Relaxed structures: Pnma SrCaGe(001) on P-3m1 ZrS2(0001)

2 cells of SrCaGe(001) on 7 of ZrS2(0001), with [1-10] along [5-4-10]; the film is strained by +4.2% and −1.2% in the plane and −0.6% along its normal. The learned potential PET-MAD placed the film on the substrate, for up to three pairs of terminations. DFT then relaxed up to 6 Å on each side of the interface, with the rest of the substrate held and the rest of the film rigid, and the same atoms of each slab alone.

The interface (20 Ca, 20 Ge, 56 S, 20 Sr and 28 Zr atoms), relaxed in r2SCAN+rVV10:
144
Lattice="-1.8389 9.5554 0 -7.3558 -6.3703 0 0 0 57.6" pbc="T T F"
S -7.357 -2.131 6.914
S -3.679 -2.131 6.914
S -5.518 1.054 6.914
S -1.84 1.054 6.914
S -7.357 4.239 6.914
S -3.679 4.239 6.914
S -1.84 7.425 6.914
Zr -5.521 -3.198 8.353
Zr -7.359 -0.012 8.353
Zr -3.682 -0.012 8.353
Zr -5.521 3.173 8.353
Zr -1.843 3.173 8.353
Zr -3.682 6.358 8.353
Zr -1.843 9.543 8.353
S -7.356 -4.251 9.787
S -5.517 -1.066 9.787
S -1.839 -1.066 9.787
S -7.356 2.119 9.787
S -3.678 2.119 9.787
S -5.517 5.305 9.787
S -1.839 5.305 9.787
S -7.356 -2.123 12.709
S -3.678 -2.123 12.709
S -5.517 1.062 12.709
S -1.839 1.062 12.709
S -7.356 4.247 12.709
S -3.678 4.247 12.709
S -1.839 7.432 12.709
Zr -5.517 -3.185 14.149
Zr -7.356 0 14.149
Zr -3.678 0 14.149
Zr 0 0 14.149
Zr -5.517 3.185 14.149
Zr -1.839 3.185 14.149
Zr -3.678 6.37 14.149
S -7.356 -4.247 15.59
S -5.517 -1.062 15.59
S -1.839 -1.062 15.59
S -7.356 2.123 15.59
S -3.678 2.123 15.59
S -5.517 5.309 15.59
S -1.839 5.309 15.59
S -7.356 -2.123 18.565
S -3.678 -2.123 18.565
S -5.517 1.062 18.565
S -1.839 1.062 18.565
S -7.356 4.247 18.565
S -3.678 4.247 18.565
S -1.839 7.432 18.565
Zr -5.517 -3.185 20.006
Zr -7.356 0 20.006
Zr -3.678 0 20.006
Zr 0 0 20.006
Zr -5.517 3.185 20.006
Zr -1.839 3.185 20.006
Zr -3.678 6.37 20.006
S -7.356 -4.247 21.447
S -5.517 -1.062 21.447
S -1.839 -1.062 21.447
S -7.356 2.123 21.447
S -3.678 2.123 21.447
S -5.517 5.309 21.447
S -1.839 5.309 21.447
S -7.378 -2.12 24.373
S -3.63 -2.137 24.403
S -5.524 1.02 24.413
S -1.863 1.004 24.395
S -7.324 4.188 24.364
S -3.7 4.247 24.389
S -1.82 7.406 24.417
Zr -5.526 -3.196 25.728
Zr -5.488 3.111 25.825
Zr -1.875 3.127 25.79
Zr -9.174 3.197 25.785
Zr -3.65 6.335 25.824
Zr -7.352 -0.042 25.853
Zr -3.71 -0.025 25.868
S -7.329 -4.193 27.234
S -5.546 -1.131 27.318
S -5.524 5.216 27.344
S -1.849 5.249 27.343
S -1.786 -1.093 27.397
S -7.365 2.127 27.434
S -3.656 2.082 27.376
Sr -3.771 -2.302 29.386
Sr -0.161 0.541 29.548
Ca -5.264 2.963 29.699
Ca -1.546 6.125 29.979
Ge -6.904 -2.618 30.365
Ge -3.31 0.718 30.458
Ca -5.732 -0.275 31.657
Ca -2.012 2.974 31.665
Ge -4.017 5.293 31.817
Ge -7.712 2.044 31.871
Sr -5.486 -4.187 32.527
Sr -1.896 -0.96 32.605
Sr -4.747 2.358 33.717
Sr -8.415 -0.824 33.82
Ge -4.933 -1.115 34.466
Ge -1.256 2.07 34.466
Ca -8.382 2.855 34.791
Ca -4.704 6.04 34.791
Ca -6.308 -3.241 36.114
Ca -2.63 -0.056 36.114
Ge -6.08 3.916 36.44
Ge -2.402 7.102 36.44
Sr -6.288 0.448 37.057
Sr -2.61 3.634 37.057
Sr -7.207 -5.919 38.38
Sr -3.529 -2.734 38.38
Ge -6.995 -2.454 38.997
Ge -3.317 0.731 38.997
Ca -5.391 3.129 39.321
Ca -1.714 6.314 39.321
Ca -5.623 -0.33 40.648
Ca -1.945 2.855 40.648
Ge -7.691 2.068 40.971
Ge -4.013 5.253 40.971
Sr -5.642 -4.024 41.587
Sr -1.964 -0.839 41.587
Sr -8.402 -0.839 42.913
Sr -4.724 2.346 42.913
Ge -4.933 -1.115 43.528
Ge -1.256 2.07 43.528
Ca -8.382 2.855 43.853
Ca -4.704 6.04 43.853
Ca -6.308 -3.241 45.177
Ca -2.63 -0.056 45.177
Ge -6.08 3.916 45.502
Ge -2.402 7.102 45.502
Sr -6.321 0.482 46.139
Sr -2.643 3.667 46.139
Sr -7.245 -5.882 47.43
Sr -3.567 -2.697 47.43
Ge -6.948 -2.509 48.212
Ge -3.27 0.676 48.212
Ca -5.336 3.061 48.354
Ca -1.658 6.246 48.354
Ca -5.761 -0.166 49.822
Ge -7.742 2.124 49.806
Ca -2.083 3.019 49.822
Ge -4.064 5.309 49.806
Sr -5.249 -4.469 50.606
Sr -1.571 -1.284 50.606

The strained slab of Pnma SrCaGe(001) alone (20 Ca, 20 Ge and 20 Sr atoms), relaxed in r2SCAN+rVV10:
60
Lattice="-1.8389 9.5554 0 -7.3558 -6.3703 0 0 0 34.56" pbc="T T F"
Sr -3.908 -2.335 6.649
Sr -0.225 0.846 6.659
Ca -1.563 6.098 7.449
Ge -6.933 -2.564 7.458
Ge -3.256 0.621 7.456
Ca -5.243 2.915 7.454
Ca -5.657 -0.318 8.914
Ca -1.98 2.868 8.915
Ge -7.73 2.073 9.06
Ge -4.048 5.258 9.064
Sr -5.583 -4.113 9.834
Sr -1.908 -0.934 9.83
Sr -8.357 -0.92 11.137
Sr -4.671 2.262 11.14
Ge -4.918 -1.162 11.77
Ge -1.24 2.023 11.77
Ca -8.366 2.808 12.095
Ca -4.689 5.994 12.095
Ca -6.293 -3.288 13.419
Ca -2.615 -0.103 13.419
Ge -6.065 3.87 13.744
Ge -2.387 7.055 13.744
Sr -6.272 0.402 14.362
Sr -2.595 3.587 14.362
Sr -7.192 -5.966 15.685
Sr -3.514 -2.781 15.685
Ge -6.98 -2.5 16.301
Ge -3.302 0.685 16.301
Ca -5.376 3.083 16.625
Ca -1.698 6.268 16.625
Ca -5.608 -0.376 17.952
Ca -1.93 2.809 17.952
Ge -7.675 2.021 18.275
Ge -3.998 5.207 18.275
Sr -5.627 -4.071 18.891
Sr -1.949 -0.886 18.891
Sr -8.387 -0.886 20.217
Sr -4.709 2.299 20.217
Ge -4.918 -1.162 20.832
Ge -1.24 2.023 20.832
Ca -8.366 2.808 21.157
Ca -4.689 5.994 21.157
Ca -6.293 -3.288 22.481
Ca -2.615 -0.103 22.481
Ge -6.065 3.87 22.806
Ge -2.387 7.055 22.806
Sr -6.306 0.436 23.443
Sr -2.628 3.621 23.443
Sr -7.229 -5.928 24.735
Sr -3.552 -2.743 24.735
Ge -6.933 -2.556 25.516
Ge -3.255 0.629 25.516
Ca -5.321 3.015 25.658
Ca -1.643 6.2 25.658
Ca -5.746 -0.212 27.127
Ge -7.727 2.078 27.11
Ca -2.068 2.973 27.127
Ge -4.049 5.263 27.11
Sr -5.233 -4.515 27.91
Sr -1.555 -1.33 27.91
